Relaxed structures from a DFT study of interstitial F at the (112)[1-10] symmetric tilt grain boundary in C11b WSi2

They can include metastable forms and reference structures, such as a clean host or a free molecule. Learned potentials proposed many of the starting structures, and made any amorphous part.

A slab (FSi112W56), relaxed in r2SCAN with the first 20 atoms held:
169
Lattice="9.0838 0 0 4.5419 9.0292 0 0 0 40.47" pbc="T T F"
Si 5.676 2.762 17.906
Si 10.218 2.762 17.906
Si 5.676 7.276 17.906
Si 10.218 7.276 17.906
Si 3.405 4.038 18.129
Si 7.947 4.038 18.129
Si 7.947 8.552 18.129
Si 12.489 8.552 18.129
W 1.134 0.542 19.252
W 5.676 0.542 19.252
W 5.676 5.057 19.252
W 10.218 5.057 19.252
Si 3.405 4.036 20.371
Si 7.947 4.036 20.371
Si 7.947 8.551 20.371
Si 12.489 8.551 20.371
Si 5.676 2.761 20.596
Si 10.218 2.761 20.596
Si 5.676 7.275 20.596
Si 10.218 7.275 20.596
Si 3.404 2.214 6.5
Si 7.946 2.214 6.5
Si 3.404 6.729 6.5
Si 7.946 6.729 6.5
W 5.675 2.814 7.373
W 10.217 2.814 7.373
W 5.675 7.328 7.373
W 10.217 7.328 7.373
Si 3.405 4.011 7.985
Si 7.946 4.011 7.985
Si 7.946 8.526 7.985
Si 12.488 8.526 7.985
Si 1.134 0.601 8.484
Si 5.675 0.601 8.484
Si 5.675 5.116 8.484
Si 10.217 5.116 8.484
W 3.405 1.74 9.261
W 7.947 1.74 9.261
W 3.405 6.255 9.261
W 7.947 6.255 9.261
Si 5.676 2.853 9.884
Si 10.217 2.853 9.884
Si 5.676 7.368 9.884
Si 10.217 7.368 9.884
Si 3.405 3.996 10.536
Si 7.946 3.996 10.536
Si 7.947 8.511 10.536
Si 12.488 8.511 10.536
W 1.134 0.605 11.209
W 5.676 0.605 11.209
W 5.676 5.12 11.209
W 10.218 5.12 11.209
Si 3.405 1.729 11.84
Si 7.946 1.729 11.84
Si 3.405 6.244 11.84
Si 7.947 6.244 11.84
Si 5.676 2.862 12.527
Si 10.217 2.862 12.527
Si 5.676 7.377 12.527
Si 10.217 7.377 12.527
W 3.405 3.993 13.15
W 7.947 3.993 13.15
W 7.947 8.507 13.15
W 12.488 8.507 13.15
Si 1.134 0.593 13.813
Si 5.676 0.593 13.813
Si 5.676 5.108 13.813
Si 10.217 5.108 13.813
Si 3.405 1.728 14.491
Si 7.947 1.728 14.491
Si 3.405 6.243 14.491
Si 7.947 6.243 14.491
W 5.676 2.853 15.15
W 10.218 2.853 15.15
W 5.676 7.368 15.15
W 10.217 7.368 15.15
Si 3.405 3.989 15.692
Si 7.947 3.989 15.691
Si 7.947 8.504 15.692
Si 12.489 8.504 15.691
Si 1.134 0.586 16.48
Si 5.676 0.586 16.48
Si 5.676 5.101 16.48
Si 10.218 5.101 16.48
W 3.405 1.722 17.039
W 7.947 1.722 17.039
W 3.405 6.237 17.039
W 7.947 6.237 17.039
W 3.405 1.722 21.464
W 7.946 1.722 21.464
W 3.405 6.236 21.463
W 7.947 6.236 21.463
Si 1.133 0.585 22.018
Si 5.676 0.585 22.018
Si 5.676 5.099 22.018
Si 10.217 5.1 22.018
Si 3.404 3.987 22.808
Si 7.946 3.987 22.809
Si 7.946 8.502 22.809
Si 12.488 8.502 22.808
W 5.675 2.852 23.351
W 10.216 2.852 23.351
W 5.675 7.366 23.351
W 10.217 7.366 23.351
Si 3.404 1.73 24.012
Si 7.946 1.731 24.011
Si 3.404 6.244 24.01
Si 7.946 6.245 24.011
Si 1.133 0.593 24.684
Si 5.674 0.593 24.684
Si 5.675 5.106 24.684
Si 10.216 5.106 24.684
W 3.403 3.99 25.352
W 7.945 3.992 25.353
W 7.945 8.507 25.354
W 12.487 8.507 25.353
Si 5.674 2.87 25.977
Si 10.216 2.87 25.977
Si 5.675 7.383 25.974
Si 10.216 7.383 25.974
Si 3.403 1.73 26.661
Si 7.945 1.732 26.658
Si 3.403 6.246 26.659
Si 7.945 6.247 26.665
W 1.132 0.615 27.292
W 5.674 0.615 27.292
W 5.67 5.124 27.289
W 10.219 5.124 27.29
Si 3.403 4 27.956
Si 7.945 4.003 27.958
Si 7.945 8.517 27.964
Si 12.487 8.516 27.953
Si 5.674 2.864 28.625
Si 10.215 2.864 28.625
Si 5.677 7.377 28.615
Si 10.212 7.377 28.615
W 7.945 6.252 29.246
W 3.403 1.742 29.27
W 7.945 1.744 29.259
W 3.403 6.258 29.253
Si 1.134 0.622 29.933
Si 5.672 0.622 29.934
Si 5.68 5.133 29.928
Si 10.209 5.133 29.928
Si 3.402 3.996 30.582
Si 7.944 4.002 30.595
Si 7.944 8.506 30.592
Si 12.486 8.501 30.562
W 5.672 2.878 31.207
W 10.217 2.878 31.207
W 5.694 7.393 31.19
W 10.195 7.393 31.19
Si 3.402 6.248 31.948
Si 3.403 1.744 31.996
Si 7.944 1.735 31.976
Si 7.944 6.287 32.047
Si 1.117 0.607 32.513
Si 5.688 0.606 32.513
Si 5.682 5.166 32.499
Si 10.206 5.166 32.499
W 12.486 8.454 33.048
W 7.944 3.947 33.099
W 3.402 3.976 33.086
W 7.944 8.514 33.234
Si 5.614 7.676 33.853
Si 10.274 7.676 33.854
Si 5.663 3.342 33.96
Si 10.224 3.342 33.96
F 3.403 0.285 34.986
